Relaxed structures: C2/m Pt3Si(11-1) on Fm-3m Cu(111)

4 cells of Pt3Si(11-1) on 19 of Cu(111), with [112] along [2-53]; the film is strained by +0.4% and −2.3% in the plane and +1.3% along its normal. The learned potential PET-MAD placed the film on the substrate, for up to three pairs of terminations. DFT then relaxed up to 6 Å on each side of the interface, with the rest of the substrate held and the rest of the film rigid, and the same atoms of each slab alone.

The interface (114 Cu, 72 Pt and 24 Si atoms), relaxed in r2SCAN+rVV10:
210
Lattice="-1.262 -10.929 0 8.8338 -6.5574 0 0 0 38.4" pbc="T T F"
Cu 5.048 -14.577 7.302
Cu 7.572 -14.577 7.302
Cu 1.262 -12.391 7.302
Cu 3.787 -12.391 7.302
Cu 6.31 -12.391 7.302
Cu 0.001 -10.205 7.302
Cu 2.525 -10.205 7.302
Cu 5.048 -10.205 7.302
Cu 7.572 -10.205 7.302
Cu 1.263 -8.019 7.302
Cu 3.787 -8.019 7.302
Cu 6.31 -8.019 7.302
Cu 0.001 -5.834 7.302
Cu 2.525 -5.834 7.302
Cu 5.048 -5.834 7.302
Cu 7.572 -5.834 7.302
Cu 1.263 -3.648 7.302
Cu 3.787 -3.648 7.302
Cu 0.001 -1.462 7.302
Cu 7.572 -16.034 9.33
Cu 3.786 -13.849 9.33
Cu 6.31 -13.849 9.33
Cu 0 -11.663 9.33
Cu 2.524 -11.663 9.33
Cu 5.048 -11.663 9.33
Cu 7.572 -11.663 9.33
Cu 1.262 -9.477 9.33
Cu 3.786 -9.477 9.33
Cu 6.31 -9.477 9.33
Cu 0 -7.291 9.33
Cu 2.524 -7.291 9.33
Cu 5.048 -7.291 9.33
Cu 7.572 -7.291 9.33
Cu 1.262 -5.106 9.33
Cu 3.786 -5.106 9.33
Cu 6.31 -5.106 9.33
Cu 0 -2.92 9.33
Cu 2.524 -2.92 9.33
Cu 6.315 -15.298 11.362
Cu 2.529 -13.113 11.362
Cu 5.053 -13.113 11.362
Cu 7.577 -13.113 11.362
Cu -1.257 -10.927 11.362
Cu 1.267 -10.927 11.362
Cu 3.791 -10.927 11.362
Cu 6.315 -10.927 11.362
Cu 0.005 -8.741 11.362
Cu 2.529 -8.741 11.362
Cu 5.053 -8.741 11.362
Cu 7.577 -8.741 11.362
Cu 1.267 -6.555 11.362
Cu 3.791 -6.555 11.362
Cu 6.315 -6.555 11.362
Cu 0.005 -4.369 11.362
Cu 2.529 -4.369 11.362
Cu 5.053 -4.369 11.362
Cu 1.267 -2.184 11.362
Cu 5.071 -14.571 13.434
Cu 7.584 -14.566 13.425
Cu 1.273 -12.39 13.393
Cu 3.804 -12.398 13.421
Cu 6.318 -12.395 13.423
Cu 0.014 -10.19 13.416
Cu 2.53 -10.195 13.397
Cu 5.055 -10.214 13.412
Cu 7.579 -10.206 13.391
Cu 1.285 -8.006 13.419
Cu 3.802 -8.026 13.415
Cu 6.321 -8.019 13.397
Cu 0.018 -5.833 13.397
Cu 2.564 -5.84 13.41
Cu 5.073 -5.817 13.426
Cu 7.581 -5.824 13.425
Cu 1.276 -3.654 13.386
Cu 3.81 -3.647 13.424
Cu 0.013 -1.443 13.386
Cu 0.02 -11.655 15.435
Cu 7.574 -11.664 15.424
Cu 2.524 -11.637 15.416
Cu 6.309 -9.487 15.435
Cu 5.041 -7.276 15.429
Cu 7.564 -7.309 15.435
Cu 1.317 -5.143 15.41
Cu 0.002 -2.888 15.387
Cu 2.498 -2.935 15.418
Cu 7.564 -16.025 15.47
Cu 3.812 -13.861 15.494
Cu 6.322 -13.849 15.53
Cu 5.046 -11.678 15.5
Cu 1.267 -9.456 15.468
Cu 3.769 -9.505 15.46
Cu 0.019 -7.286 15.461
Cu 2.554 -7.305 15.498
Cu 3.812 -5.089 15.508
Cu 6.322 -5.081 15.52
Cu 2.45 -13.079 17.338
Cu 0.106 -4.347 17.293
Cu 5.029 -8.739 17.402
Cu 6.312 -6.598 17.447
Cu 8.801 -6.629 17.424
Cu 7.626 -13.042 17.495
Cu 1.279 -10.897 17.515
Cu 6.32 -10.924 17.512
Cu -0.048 -8.755 17.5
Cu 7.563 -8.807 17.512
Cu 2.523 -4.339 17.54
Cu 1.243 -2.145 17.482
Cu 5.065 -13.14 17.641
Cu 3.81 -10.986 17.581
Cu 2.521 -8.773 17.582
Cu 1.278 -6.594 17.559
Cu 3.791 -6.495 17.557
Cu 6.336 -15.307 17.658
Cu 5.046 -4.377 17.689
Pt 8.075 -11.13 19.546
Si 5.912 -9.29 19.541
Pt 3.231 -13.393 19.621
Pt 3.965 -7.989 19.608
Si 5.083 -14.746 19.715
Si 0.541 -11.554 19.67
Pt -1.141 -9.94 19.661
Pt 5.276 -11.59 19.848
Pt 2.664 -10.421 19.834
Pt 1.004 -8.174 19.763
Si 1.233 -5.77 19.845
Pt 7.159 -13.688 19.893
Pt 6.023 -6.153 19.908
Pt 3.471 -5.014 19.879
Pt 1.567 -2.996 19.854
Pt 7.963 -8.137 19.958
Pt 1.7 -12.361 21.685
Pt 6.722 -10.13 21.711
Pt 2.407 -6.884 21.709
Pt 6.129 -15.595 21.766
Si 3.888 -11.399 21.914
Si -0.468 -8.173 21.86
Si 4.591 -5.991 21.956
Pt -0.249 -5.735 22.049
Si 0.117 -2.691 21.976
Pt 3.526 -14.471 22.137
Pt -0.849 -11.149 22.143
Pt 4.166 -8.993 22.143
Pt 5.836 -12.851 22.343
Pt 1.441 -9.575 22.289
Pt 6.515 -7.421 22.378
Pt 2.045 -4.149 22.358
Pt 5.064 -10.751 24.015
Pt 0.629 -7.479 23.977
Pt 5.691 -5.286 24.021
Pt 1.288 -2.004 24.012
Si 7.222 -11.801 24.085
Si 2.789 -8.514 24.093
Si 7.855 -6.301 24.114
Si 3.439 -3.044 24.099
Pt 6.856 -14.811 24.207
Pt 2.45 -11.547 24.157
Pt 7.504 -9.38 24.18
Pt 3.069 -6.095 24.193
Pt 4.514 -13.478 24.742
Pt 0.097 -10.199 24.742
Pt 5.145 -8.013 24.742
Pt 0.728 -4.735 24.742
Pt 7.695 -13.024 26.055
Pt 3.278 -9.746 26.055
Pt 8.326 -7.56 26.055
Pt 3.909 -4.281 26.055
Pt 5.376 -11.617 26.548
Pt 0.959 -8.339 26.548
Pt 6.007 -6.153 26.548
Pt 1.59 -2.874 26.548
Si 4.987 -14.685 26.725
Si 0.57 -11.406 26.725
Si 5.618 -9.22 26.725
Si 1.201 -5.941 26.725
Pt 7.176 -15.708 26.77
Pt 2.759 -12.429 26.77
Pt 7.807 -10.243 26.77
Pt 3.39 -6.965 26.77
Pt 6.329 -13.591 28.418
Pt 1.912 -10.313 28.418
Pt 6.96 -8.127 28.418
Pt 2.543 -4.848 28.418
Pt 3.583 -14.213 28.641
Pt -0.834 -10.935 28.641
Pt 4.214 -8.749 28.641
Pt -0.203 -5.47 28.641
Si 3.744 -11.794 28.982
Si -0.673 -8.515 28.982
Si 4.375 -6.33 28.982
Si -0.042 -3.051 28.982
Pt 5.962 -10.916 29.055
Pt 1.545 -7.638 29.055
Pt 6.593 -5.452 29.055
Pt 2.176 -2.173 29.055
Pt 6.719 -14.938 30.942
Pt 4.864 -12.853 30.878
Pt 2.302 -11.66 30.942
Pt 0.447 -9.574 30.878
Pt 7.35 -9.474 30.942
Pt 5.495 -7.388 30.878
Pt 2.933 -6.195 30.942
Pt 1.078 -4.11 30.878
Si 6.988 -11.826 31.111
Pt 4.411 -9.913 31.134
Si 2.572 -8.548 31.111
Pt -0.006 -6.634 31.134
Si 7.619 -6.362 31.111
Pt 5.042 -4.448 31.134
Si 3.203 -3.083 31.111
Pt 0.625 -1.17 31.134

The strained slab of C2/m Pt3Si(11-1) alone (72 Pt and 24 Si atoms), relaxed in r2SCAN+rVV10:
96
Lattice="-1.262 -10.929 0 8.8338 -6.5574 0 0 0 25.6" pbc="T T F"
Si 5.23 -14.648 7.083
Pt 3.394 -13.265 7.064
Si 0.813 -11.368 7.083
Pt -1.024 -9.987 7.064
Si 5.861 -9.183 7.084
Pt 4.025 -7.801 7.064
Si 1.444 -5.905 7.083
Pt -0.392 -4.523 7.063
Pt 5.506 -11.529 7.24
Pt 1.089 -8.251 7.24
Pt 6.137 -6.065 7.24
Pt 1.72 -2.786 7.24
Pt 7.355 -13.636 7.309
Pt 2.939 -10.357 7.309
Pt 7.986 -8.171 7.309
Pt 3.569 -4.893 7.31
Pt 6.243 -15.574 9.155
Pt 1.825 -12.296 9.154
Si 4.051 -11.407 9.207
Pt 6.875 -10.11 9.154
Si -0.366 -8.13 9.206
Pt 2.457 -6.831 9.155
Si 4.682 -5.943 9.207
Si 0.265 -2.662 9.207
Pt 3.597 -14.417 9.547
Pt -0.819 -11.137 9.548
Pt 4.23 -8.952 9.547
Pt -0.188 -5.675 9.546
Pt 5.92 -12.876 9.76
Pt 1.505 -9.597 9.761
Pt 6.553 -7.411 9.761
Pt 2.134 -4.133 9.76
Pt 5.044 -10.765 11.393
Pt 0.626 -7.486 11.393
Pt 5.674 -5.301 11.393
Pt 1.258 -2.022 11.393
Si 7.242 -11.771 11.494
Si 2.825 -8.492 11.496
Si 7.873 -6.306 11.496
Si 3.456 -3.028 11.495
Pt 6.855 -14.836 11.644
Pt 2.44 -11.558 11.644
Pt 7.487 -9.372 11.644
Pt 3.07 -6.093 11.644
Pt 4.54 -13.464 12.152
Pt 0.123 -10.185 12.152
Pt 5.171 -8 12.152
Pt 0.754 -4.721 12.152
Pt 7.721 -13.011 13.466
Pt 3.304 -9.732 13.466
Pt 8.352 -7.546 13.466
Pt 3.935 -4.268 13.466
Pt 5.401 -11.604 13.958
Pt 0.984 -8.325 13.958
Pt 6.032 -6.139 13.958
Pt 1.615 -2.861 13.958
Si 5.012 -14.671 14.136
Si 0.595 -11.392 14.136
Si 5.643 -9.207 14.136
Si 1.226 -5.928 14.136
Pt 7.202 -15.694 14.181
Pt 2.785 -12.416 14.181
Pt 7.833 -10.23 14.181
Pt 3.416 -6.951 14.181
Pt 6.354 -13.578 15.829
Pt 1.938 -10.299 15.829
Pt 6.985 -8.113 15.829
Pt 2.568 -4.835 15.829
Pt 3.608 -14.2 16.052
Pt -0.809 -10.921 16.052
Pt 4.239 -8.735 16.052
Pt -0.178 -5.457 16.052
Si 3.769 -11.781 16.392
Si -0.647 -8.502 16.392
Si 4.4 -6.316 16.392
Si -0.016 -3.037 16.392
Pt 5.987 -10.903 16.465
Pt 1.57 -7.624 16.465
Pt 6.618 -5.438 16.465
Pt 2.201 -2.16 16.465
Pt 4.889 -12.839 18.288
Pt 0.473 -9.561 18.288
Pt 5.52 -7.375 18.288
Pt 1.104 -4.096 18.288
Pt 6.744 -14.925 18.352
Pt 2.328 -11.646 18.352
Pt 7.375 -9.46 18.352
Pt 2.958 -6.182 18.352
Si 7.014 -11.813 18.521
Pt 4.436 -9.899 18.544
Si 2.597 -8.534 18.521
Pt 0.019 -6.621 18.544
Si 7.645 -6.349 18.521
Pt 5.067 -4.435 18.544
Si 3.228 -3.07 18.521
Pt 0.65 -1.156 18.544

The interface (114 Cu, 72 Pt and 24 Si atoms), relaxed in r2SCAN+rVV10:
210
Lattice="-1.262 -10.929 0 8.8338 -6.5574 0 0 0 38.4" pbc="T T F"
Cu 5.048 -14.577 7.252
Cu 7.572 -14.577 7.252
Cu 1.262 -12.391 7.252
Cu 3.787 -12.391 7.252
Cu 6.31 -12.391 7.252
Cu 0.001 -10.205 7.252
Cu 2.525 -10.205 7.252
Cu 5.048 -10.205 7.252
Cu 7.572 -10.205 7.252
Cu 1.263 -8.019 7.252
Cu 3.787 -8.019 7.252
Cu 6.31 -8.019 7.252
Cu 0.001 -5.834 7.252
Cu 2.525 -5.834 7.252
Cu 5.048 -5.834 7.252
Cu 7.572 -5.834 7.252
Cu 1.263 -3.648 7.252
Cu 3.787 -3.648 7.252
Cu 0.001 -1.462 7.252
Cu 7.572 -16.034 9.279
Cu 3.786 -13.849 9.279
Cu 6.31 -13.849 9.279
Cu 0 -11.663 9.279
Cu 2.524 -11.663 9.279
Cu 5.048 -11.663 9.279
Cu 7.572 -11.663 9.279
Cu 1.262 -9.477 9.279
Cu 3.786 -9.477 9.279
Cu 6.31 -9.477 9.279
Cu 0 -7.291 9.279
Cu 2.524 -7.291 9.279
Cu 5.048 -7.291 9.279
Cu 7.572 -7.291 9.279
Cu 1.262 -5.106 9.279
Cu 3.786 -5.106 9.279
Cu 6.31 -5.106 9.279
Cu 0 -2.92 9.279
Cu 2.524 -2.92 9.279
Cu 6.315 -15.298 11.312
Cu 2.529 -13.113 11.312
Cu 5.053 -13.113 11.312
Cu 7.577 -13.113 11.312
Cu -1.257 -10.927 11.312
Cu 1.267 -10.927 11.312
Cu 3.791 -10.927 11.312
Cu 6.315 -10.927 11.312
Cu 0.005 -8.741 11.312
Cu 2.529 -8.741 11.312
Cu 5.053 -8.741 11.312
Cu 7.577 -8.741 11.312
Cu 1.267 -6.555 11.312
Cu 3.791 -6.555 11.312
Cu 6.315 -6.555 11.312
Cu 0.005 -4.369 11.312
Cu 2.529 -4.369 11.312
Cu 5.053 -4.369 11.312
Cu 1.267 -2.184 11.312
Cu 5.075 -14.578 13.338
Cu 1.277 -12.391 13.335
Cu 3.808 -12.381 13.348
Cu 2.547 -5.841 13.341
Cu 1.246 -3.66 13.335
Cu 3.801 -3.653 13.334
Cu 7.593 -14.584 13.379
Cu 6.317 -12.39 13.36
Cu 0.025 -10.207 13.374
Cu 2.541 -10.18 13.351
Cu 5.07 -10.195 13.385
Cu 7.572 -10.202 13.385
Cu 1.27 -8.009 13.386
Cu 3.803 -8.014 13.374
Cu 6.324 -8.03 13.373
Cu -0.001 -5.844 13.366
Cu 5.071 -5.842 13.355
Cu 7.596 -5.838 13.365
Cu 0.019 -1.461 13.358
Cu 3.801 -13.865 15.341
Cu 2.516 -11.625 15.337
Cu 2.472 -2.968 15.32
Cu 7.589 -16.065 15.428
Cu 6.321 -13.845 15.411
Cu 0.031 -11.701 15.421
Cu 5.047 -11.653 15.422
Cu 7.542 -11.677 15.413
Cu 1.257 -9.475 15.438
Cu 3.802 -9.474 15.432
Cu 2.527 -7.295 15.433
Cu 5.061 -7.316 15.417
Cu 7.578 -7.325 15.401
Cu 1.296 -5.164 15.353
Cu 3.816 -5.104 15.383
Cu 6.315 -5.098 15.388
Cu -0.016 -2.897 15.415
Cu 6.316 -9.482 15.517
Cu -0.01 -7.295 15.48
Cu 2.417 -13.124 17.18
Cu 0.106 -4.419 17.258
Cu 6.313 -15.283 17.408
Cu 4.985 -13.145 17.404
Cu 3.722 -10.991 17.441
Cu 2.511 -8.771 17.442
Cu 3.83 -6.502 17.403
Cu 6.337 -6.532 17.378
Cu 2.564 -4.421 17.405
Cu 0.004 -0.129 17.423
Cu 1.235 -10.937 17.506
Cu -0.044 -8.751 17.537
Cu 5.051 -4.319 17.507
Cu 1.27 -2.245 17.534
Cu 7.541 -13.059 17.563
Cu 6.236 -10.963 17.58
Cu 5.035 -8.762 17.603
Cu 1.249 -6.608 17.578
Cu 7.557 -8.803 17.68
Pt 7.322 -16.302 19.524
Pt 3.153 -13.159 19.47
Pt 8.05 -10.926 19.502
Pt 3.62 -7.761 19.545
Si 5.379 -14.98 19.657
Pt 1.375 -9.449 19.7
Pt 5.887 -12.625 19.763
Si 1.173 -11.852 19.817
Si 6.211 -9.524 19.821
Pt 6.382 -7.152 19.807
Pt 1.973 -3.763 19.774
Pt 4.06 -10.531 19.917
Pt -0.284 -7.227 19.857
Si 1.89 -6.171 19.871
Pt 4.491 -5.107 19.908
Pt 0.162 -1.69 19.883
Si 7.278 -12.443 21.707
Si 2.822 -9.137 21.651
Si 7.866 -6.827 21.692
Si 3.484 -3.599 21.683
Pt 4.555 -14.038 21.761
Pt 0.08 -10.738 21.757
Pt 5.126 -8.563 21.821
Pt 0.711 -5.257 21.791
Pt 2.534 -12.064 21.905
Pt 7.567 -9.876 21.938
Pt 6.998 -15.277 21.97
Pt 3.156 -6.598 21.953
Pt 5.166 -11.321 22.418
Pt 0.769 -8.028 22.402
Pt 5.766 -5.816 22.415
Pt 1.349 -2.545 22.411
Pt 2.143 -10.093 23.749
Pt 7.192 -7.887 23.743
Pt 2.783 -4.604 23.743
Pt 6.564 -13.355 23.799
Pt 4.087 -14.755 24.359
Si 4.419 -12.329 24.398
Pt -0.332 -11.482 24.358
Pt 4.71 -9.304 24.376
Si 0.002 -9.05 24.398
Si 5.05 -6.865 24.398
Pt 0.307 -6.016 24.365
Si 0.633 -3.586 24.398
Pt 6.478 -16.145 24.505
Pt 2.061 -12.866 24.505
Pt 7.109 -10.68 24.505
Pt 2.692 -7.402 24.505
Pt 7.924 -14.288 26.183
Pt 3.507 -11.009 26.183
Pt 8.555 -8.823 26.183
Pt 4.138 -5.545 26.183
Si 5.566 -14.83 26.291
Si 1.149 -11.551 26.291
Si 6.197 -9.365 26.291
Si 1.78 -6.086 26.291
Pt 5.881 -12.424 26.355
Pt 1.464 -9.145 26.355
Pt 6.512 -6.959 26.355
Pt 2.095 -3.681 26.355
Pt 3.386 -13.808 26.982
Pt -1.03 -10.529 26.982
Pt 4.018 -8.343 26.982
Pt -0.399 -5.065 26.982
Pt 5.479 -10.398 28.25
Pt 1.062 -7.119 28.25
Pt 6.11 -4.933 28.25
Pt 1.693 -1.654 28.25
Pt 7.456 -15.059 28.758
Pt 3.039 -11.78 28.758
Pt 8.087 -9.594 28.758
Pt 3.67 -6.315 28.758
Pt 5.449 -13.144 28.913
Pt 1.032 -9.865 28.913
Pt 6.08 -7.679 28.913
Pt 1.663 -4.401 28.913
Si 7.777 -12.609 29.077
Si 3.36 -9.33 29.077
Si 8.408 -7.144 29.077
Si 3.991 -3.866 29.077
Pt 6.638 -11.184 30.74
Pt 2.221 -7.905 30.74
Pt 7.269 -5.719 30.74
Pt 2.852 -2.44 30.74
Pt 4.178 -14.543 30.944
Si 4.43 -12.146 30.92
Pt -0.239 -11.264 30.944
Pt 4.809 -9.079 30.944
Si 0.013 -8.867 30.92
Si 5.061 -6.682 30.92
Pt 0.392 -5.8 30.944
Si 0.644 -3.403 30.92
Pt 6.997 -14.019 31.175
Pt 2.58 -10.74 31.175
Pt 7.628 -8.554 31.175
Pt 3.211 -5.275 31.175

The strained slab of C2/m Pt3Si(11-1) alone (72 Pt and 24 Si atoms), relaxed in r2SCAN+rVV10:
96
Lattice="-1.262 -10.929 0 8.8338 -6.5574 0 0 0 25.6" pbc="T T F"
Pt 7.361 -16.468 6.985
Pt 2.944 -13.19 6.985
Pt 7.992 -11.004 6.985
Pt 3.575 -7.726 6.985
Si 5.531 -15.031 7.228
Pt 5.771 -12.648 7.217
Si 1.115 -11.752 7.228
Si 6.162 -9.566 7.228
Pt 1.355 -9.37 7.217
Pt 6.402 -7.184 7.217
Si 1.746 -6.287 7.228
Pt 1.986 -3.905 7.217
Pt 3.965 -10.526 7.415
Pt -0.451 -7.248 7.415
Pt 4.596 -5.062 7.415
Pt 0.179 -1.783 7.415
Si 7.228 -12.378 9.078
Si 2.811 -9.1 9.078
Si 7.859 -6.914 9.078
Si 3.442 -3.635 9.078
Pt 4.496 -14.027 9.253
Pt 0.079 -10.748 9.253
Pt 5.127 -8.563 9.254
Pt 0.71 -5.284 9.254
Pt 6.939 -15.353 9.379
Pt 2.522 -12.075 9.378
Pt 7.57 -9.889 9.379
Pt 3.153 -6.61 9.379
Pt 5.135 -11.302 9.9
Pt 0.718 -8.024 9.9
Pt 5.766 -5.838 9.9
Pt 1.349 -2.559 9.9
Pt 6.568 -13.372 11.182
Pt 2.151 -10.093 11.182
Pt 7.199 -7.907 11.182
Pt 2.782 -4.628 11.182
Pt 4.071 -14.768 11.829
Si 4.4 -12.354 11.845
Pt -0.346 -11.489 11.829
Pt 4.701 -9.303 11.829
Si -0.017 -9.075 11.845
Si 5.031 -6.89 11.845
Pt 0.285 -6.025 11.829
Si 0.614 -3.611 11.845
Pt 6.46 -16.17 11.951
Pt 2.043 -12.891 11.951
Pt 7.091 -10.705 11.951
Pt 2.674 -7.427 11.951
Pt 7.906 -14.313 13.63
Pt 3.489 -11.034 13.63
Pt 8.537 -8.848 13.63
Pt 4.12 -5.57 13.63
Si 5.548 -14.855 13.737
Si 1.131 -11.576 13.737
Si 6.179 -9.39 13.737
Si 1.762 -6.111 13.737
Pt 5.862 -12.449 13.801
Pt 1.446 -9.17 13.801
Pt 6.494 -6.984 13.801
Pt 2.077 -3.706 13.801
Pt 3.368 -13.833 14.428
Pt -1.049 -10.554 14.428
Pt 3.999 -8.368 14.428
Pt -0.418 -5.09 14.428
Pt 5.461 -10.422 15.696
Pt 1.044 -7.144 15.696
Pt 6.092 -4.958 15.696
Pt 1.675 -1.679 15.696
Pt 7.438 -15.084 16.204
Pt 3.021 -11.805 16.204
Pt 8.069 -9.619 16.204
Pt 3.652 -6.34 16.204
Pt 5.43 -13.169 16.36
Pt 1.013 -9.89 16.36
Pt 6.061 -7.704 16.36
Pt 1.644 -4.426 16.36
Si 7.758 -12.634 16.523
Si 3.341 -9.355 16.523
Si 8.389 -7.17 16.523
Si 3.973 -3.891 16.523
Pt 6.62 -11.209 18.186
Pt 2.203 -7.93 18.186
Pt 7.25 -5.744 18.186
Pt 2.834 -2.465 18.186
Pt 4.16 -14.568 18.39
Si 4.411 -12.171 18.367
Pt -0.257 -11.289 18.39
Pt 4.791 -9.104 18.39
Si -0.005 -8.892 18.367
Si 5.042 -6.707 18.367
Pt 0.374 -5.825 18.39
Si 0.626 -3.428 18.367
Pt 6.978 -14.044 18.621
Pt 2.561 -10.765 18.621
Pt 7.609 -8.579 18.621
Pt 3.192 -5.3 18.621
